Relaxed surfaces of Mg3B4 (R-3m)

Miller indices refer to the conventional cell with roughly a = 3.1 Å, c = 28.8 Å. A slab's termination, or an adsorbate's site, needn't be the most stable one. Unless it was free, the lattice is the bulk crystal's, which may come from another functional.

A (0001) slab (4 B and 3 Mg atoms), relaxed in RPBE:
7
Lattice="3.1041 0 0 -1.5521 2.6883 0 0 0 21.1469" pbc="T T F"
Mg 0 0 7.115
B 1.552 0.896 8.81
B 0 1.792 8.811
Mg 0 0 10.573
B 1.552 0.896 12.336
B 0 1.792 12.337
Mg 0 0 14.032

A (0001) slab with H added as an adsorbate (12 B, 1 H and 9 Mg atoms), relaxed in RPBE with the first 12 atoms held:
22
Lattice="0 5.3765 0 -4.6562 2.6883 0 0 0 21.1469" pbc="T T F"
Mg 0 0 5.865
Mg -1.552 2.688 5.865
Mg -3.104 5.377 5.865
B -1.552 0.896 7.56
B -3.104 1.792 7.561
B 0 1.792 7.561
B -3.104 3.584 7.56
B 0 3.584 7.56
B -1.552 4.48 7.561
Mg 0 0 9.323
Mg -1.552 2.688 9.323
Mg -3.104 5.377 9.323
B 0 1.792 11.043
B -1.548 0.898 11.087
B -3.104 1.792 11.122
B -3.108 3.587 11.087
B 0 3.58 11.087
B -1.552 4.48 11.122
Mg 0 0.051 12.789
Mg -1.508 2.663 12.789
Mg -3.149 5.351 12.789
H 0 1.792 13.848

A (0001) slab with H added as an adsorbate (12 B, 1 H and 9 Mg atoms), relaxed in RPBE with the first 12 atoms held:
22
Lattice="0 5.3765 0 -4.6562 2.6883 0 0 0 21.1469" pbc="T T F"
Mg 0 0 5.865
Mg -1.552 2.688 5.865
Mg -3.104 5.377 5.865
B -1.552 0.896 7.56
B -3.104 1.792 7.561
B 0 1.792 7.561
B -3.104 3.584 7.56
B 0 3.584 7.56
B -1.552 4.48 7.561
Mg 0 0 9.323
Mg -1.552 2.688 9.323
Mg -3.104 5.377 9.323
B -3.096 3.59 11.11
B -4.656 4.49 11.111
B -1.555 4.482 11.058
B -4.653 6.271 11.059
B -1.553 6.263 11.11
B -3.112 7.163 11.111
Mg -1.536 2.716 12.787
Mg -0.016 5.349 12.787
Mg -3.104 5.376 12.774
H -0.784 4.037 13.973

A (0001) slab with CH3 added as an adsorbate (12 B, 1 C, 3 H and 9 Mg atoms), relaxed in RPBE with the first 12 atoms held:
25
Lattice="0 5.3765 0 -4.6562 2.6883 0 0 0 21.1469" pbc="T T F"
Mg 0 0 5.865
Mg -1.552 2.688 5.865
Mg -3.104 5.377 5.865
B -1.552 0.896 7.56
B -3.104 1.792 7.561
B 0 1.792 7.561
B -3.104 3.584 7.56
B 0 3.584 7.56
B -1.552 4.48 7.561
Mg 0 0 9.323
Mg -1.552 2.688 9.323
Mg -3.104 5.377 9.323
B -1.553 4.481 11.04
B -3.102 3.585 11.101
B -0.002 3.586 11.1
B -4.655 4.481 11.134
B -1.551 6.27 11.101
B -3.104 7.168 11.134
Mg -1.551 2.763 12.761
Mg -3.039 5.339 12.761
Mg -0.064 5.338 12.761
C -1.548 4.478 14.542
H -1.549 3.475 15.023
H -2.418 4.98 15.02
H -0.68 4.98 15.023

A (0001) slab with CH3 added as an adsorbate (12 B, 1 C, 3 H and 9 Mg atoms), relaxed in RPBE with the first 12 atoms held:
25
Lattice="0 5.3765 0 -4.6562 2.6883 0 0 0 21.1469" pbc="T T F"
Mg 0 0 5.865
Mg -1.552 2.688 5.865
Mg -3.104 5.377 5.865
B -1.552 0.896 7.56
B -3.104 1.792 7.561
B 0 1.792 7.561
B -3.104 3.584 7.56
B 0 3.584 7.56
B -1.552 4.48 7.561
Mg 0 0 9.323
Mg -1.552 2.688 9.323
Mg -3.104 5.377 9.323
B -0.002 1.798 11.126
B -3.098 3.586 11.125
B -1.553 4.48 11.06
B -4.656 6.271 11.059
B -1.549 6.267 11.12
B -3.111 7.169 11.121
Mg -3.101 5.382 12.719
Mg -1.518 2.748 12.785
Mg -0.04 5.307 12.775
C -0.785 4.018 14.627
H -0.255 3.165 15.097
H -1.788 4.05 15.097
H -0.273 4.904 15.059

A (0001) slab with CH3 added as an adsorbate (12 B, 1 C, 3 H and 9 Mg atoms), relaxed in RPBE with the first 12 atoms held:
25
Lattice="0 5.3765 0 -4.6562 2.6883 0 0 0 21.1469" pbc="T T F"
Mg 0 0 5.865
Mg -1.552 2.688 5.865
Mg -3.104 5.377 5.865
B -1.552 0.896 7.56
B -3.104 1.792 7.561
B 0 1.792 7.561
B -3.104 3.584 7.56
B 0 3.584 7.56
B -1.552 4.48 7.561
Mg 0 0 9.323
Mg -1.552 2.688 9.323
Mg -3.104 5.377 9.323
B -1.547 0.893 11.101
B -3.109 1.795 11.102
B 0 1.786 11.102
B -3.109 3.582 11.101
B 0 3.59 11.101
B -1.547 4.483 11.102
Mg -1.552 2.688 12.723
Mg -3.104 5.377 12.723
Mg 0 0 12.816
C 0 0 15.011
H -0.89 0.514 15.412
H -3.766 3.202 15.412
H 0 4.349 15.412
